Relaxed structures: LaGaAsBi

Hydrostatic pressure was applied to LaGaAsBi. The atoms and the lattice relaxed at each pressure.

LaGaAsBi (C2221), at 0.5 GPa, relaxed in r2SCAN (VASP):
{"group": "C222_1", "cell": {"a": 4.296, "b": 22.867, "c": 4.319}, "sites": [["As", "4b", 0, 0.4155, 0.75], ["Bi", "4b", 0, 0.2498, 0.25], ["Ga", "4a", 0.1781, 0, 0.5], ["La", "4b", 0, 0.1294, 0.75]]}

LaGaAsBi (C2221), at 0.5 GPa, relaxed in PBEsol (VASP):
{"group": "C222_1", "cell": {"a": 4.247, "b": 22.49, "c": 4.289}, "sites": [["As", "4b", 0, 0.4132, 0.75], ["Bi", "4b", 0, 0.2495, 0.25], ["Ga", "4a", 0.1818, 0, 0.5], ["La", "4b", 0, 0.1299, 0.75]]}

LaGaAsBi (C2221), at 1 GPa, relaxed in r2SCAN (VASP):
{"group": "C222_1", "cell": {"a": 4.286, "b": 22.798, "c": 4.31}, "sites": [["As", "4b", 0, 0.4154, 0.75], ["Bi", "4b", 0, 0.2498, 0.25], ["Ga", "4a", 0.1782, 0, 0.5], ["La", "4b", 0, 0.1295, 0.75]]}

LaGaAsBi (C2221), at 1 GPa, relaxed in PBEsol (VASP):
{"group": "C222_1", "cell": {"a": 4.238, "b": 22.423, "c": 4.28}, "sites": [["As", "4b", 0, 0.413, 0.75], ["Bi", "4b", 0, 0.2495, 0.25], ["Ga", "4a", 0.182, 0, 0.5], ["La", "4b", 0, 0.13, 0.75]]}

LaGaAsBi (C2221), at 1.5 GPa, relaxed in r2SCAN (VASP):
{"group": "C222_1", "cell": {"a": 4.277, "b": 22.731, "c": 4.301}, "sites": [["As", "4b", 0, 0.4153, 0.75], ["Bi", "4b", 0, 0.2498, 0.25], ["Ga", "4a", 0.1783, 0, 0.5], ["La", "4b", 0, 0.1295, 0.75]]}

LaGaAsBi (C2221), at 1.5 GPa, relaxed in PBEsol (VASP):
{"group": "C222_1", "cell": {"a": 4.229, "b": 22.358, "c": 4.271}, "sites": [["As", "4b", 0, 0.4129, 0.75], ["Bi", "4b", 0, 0.2495, 0.25], ["Ga", "4a", 0.1822, 0, 0.5], ["La", "4b", 0, 0.13, 0.75]]}

LaGaAsBi (C2221), at 2 GPa, relaxed in r2SCAN (VASP):
{"group": "C222_1", "cell": {"a": 4.267, "b": 22.666, "c": 4.292}, "sites": [["As", "4b", 0, 0.4152, 0.75], ["Bi", "4b", 0, 0.2497, 0.25], ["Ga", "4a", 0.1784, 0, 0.5], ["La", "4b", 0, 0.1296, 0.75]]}

LaGaAsBi (C2221), at 2 GPa, relaxed in PBEsol (VASP):
{"group": "C222_1", "cell": {"a": 4.222, "b": 22.296, "c": 4.262}, "sites": [["As", "4b", 0, 0.4128, 0.75], ["Bi", "4b", 0, 0.2495, 0.25], ["Ga", "4a", 0.1824, 0, 0.5], ["La", "4b", 0, 0.1301, 0.75]]}
